Relaxed structures from a DFT study of gaseous MoCl3(OtBu); name: (tert-butoxo)trichloromolybdenum

They can include metastable forms and fragments. An ion may have rearranged or come apart. Learned potentials proposed many of the starting structures.

The neutral form of MoCl3(OtBu) (4 C, 3 Cl, 9 H, 1 Mo and 1 O atoms, triplet), relaxed in ωB97X-D3(BJ):
18
pbc="F F F"
Mo 1.255 1.718 -1.101
Cl 1.176 0.847 -3.182
Cl 0.908 3.908 -1.441
Cl 3.35 1.583 -0.274
C -0.85 -0.212 1.795
C -0.397 -0.24 0.34
C 0.866 -1.084 0.162
C -1.51 -0.693 -0.6
O -0.088 1.142 -0.011
H -1.727 0.442 1.909
H -1.121 -1.226 2.127
H -0.044 0.166 2.442
H 1.674 -0.73 0.821
H 0.66 -2.137 0.406
H 1.218 -1.063 -0.885
H -1.815 -1.723 -0.361
H -2.386 -0.035 -0.498
H -1.169 -0.664 -1.647

The cation of MoCl3(OtBu) (4 C, 3 Cl, 9 H, 1 Mo and 1 O atoms, charge +1, doublet), relaxed in ωB97X-D3(BJ):
18
pbc="F F F"
Mo 0.976 1.861 -1.434
Cl 1.265 2.245 -3.556
Cl 0.003 3.574 -0.481
Cl 2.913 1.812 -0.414
C -0.476 0.421 1.394
C -0.284 -0.503 0.208
C 0.861 -1.483 0.367
C -1.569 -1.129 -0.297
O 0.168 0.401 -0.97
H -1.243 1.182 1.192
H -0.817 -0.182 2.25
H 0.468 0.909 1.685
H 1.795 -0.972 0.643
H 0.605 -2.179 1.181
H 1.015 -2.069 -0.549
H -1.946 -1.812 0.479
H -2.338 -0.366 -0.485
H -1.395 -1.711 -1.213

The anion of MoCl3(OtBu) (4 C, 3 Cl, 9 H, 1 Mo and 1 O atoms, charge -1, quartet), relaxed in ωB97X-D3(BJ):
18
pbc="F F F"
Mo -1.398 2.114 -0.002
Cl -0.571 2.411 -2.236
Cl -3.579 1.56 -0.603
Cl -1.818 3.212 2.095
C 0.655 -1.261 1.368
C 0.369 -0.331 0.182
C 1.669 0.019 -0.549
C -0.633 -0.989 -0.775
O -0.183 0.858 0.737
H -0.282 -1.493 1.898
H 1.117 -2.205 1.032
H 1.335 -0.765 2.077
H 1.46 0.718 -1.372
H 2.146 -0.887 -0.962
H 2.373 0.499 0.149
H -1.589 -1.168 -0.258
H -0.828 -0.339 -1.641
H -0.243 -1.954 -1.141

The neutral form of MoCl2(OtBu) (4 C, 2 Cl, 9 H, 1 Mo and 1 O atoms, quartet), relaxed in ωB97X-D3(BJ):
17
pbc="F F F"
Mo 0.023 1.938 1.733
Cl 1.684 3.434 1.316
Cl -0.568 1.266 3.823
C -1.347 -1.174 -0.292
C -0.198 -0.171 -0.326
C 0.184 0.208 -1.755
C 1.014 -0.69 0.452
O -0.693 1.039 0.303
H -2.226 -0.762 -0.81
H -1.055 -2.113 -0.787
H -1.629 -1.4 0.748
H -0.687 0.626 -2.282
H 0.985 0.964 -1.75
H 0.539 -0.675 -2.307
H 1.397 -1.613 -0.01
H 1.834 0.047 0.448
H 0.744 -0.925 1.495

The cation of MoCl2(OtBu) (4 C, 2 Cl, 9 H, 1 Mo and 1 O atoms, charge +1, triplet), relaxed in ωB97X-D3(BJ):
17
pbc="F F F"
Mo 0.579 2.274 -1.495
Cl 1.761 2.114 -3.339
Cl -0.035 4.311 -0.952
C 0.749 -0.248 1.504
C -0.112 -0.381 0.261
C 0.31 -1.506 -0.664
C -1.602 -0.333 0.538
O 0.172 0.908 -0.529
H 0.591 -1.143 2.126
H 1.817 -0.197 1.249
H 0.464 0.633 2.096
H 1.381 -1.444 -0.907
H 0.133 -2.462 -0.15
H -0.281 -1.504 -1.592
H -1.87 0.549 1.138
H -1.873 -1.232 1.111
H -2.184 -0.338 -0.396

The anion of MoCl2(OtBu) (4 C, 2 Cl, 9 H, 1 Mo and 1 O atoms, charge -1, quintet), relaxed in ωB97X-D3(BJ):
17
pbc="F F F"
Mo -0.566 2.118 1.739
Cl 1.012 3.271 0.304
Cl -2.01 2.319 3.67
C -0.593 -1.782 -0.124
C -0.055 -0.342 -0.101
C -0.411 0.364 -1.419
C 1.47 -0.363 0.094
O -0.678 0.302 0.983
H -1.688 -1.768 -0.241
H -0.154 -2.366 -0.952
H -0.358 -2.283 0.829
H -1.506 0.387 -1.54
H -0.039 1.4 -1.403
H 0.029 -0.156 -2.288
H 1.974 -0.909 -0.723
H 1.86 0.665 0.123
H 1.713 -0.857 1.049
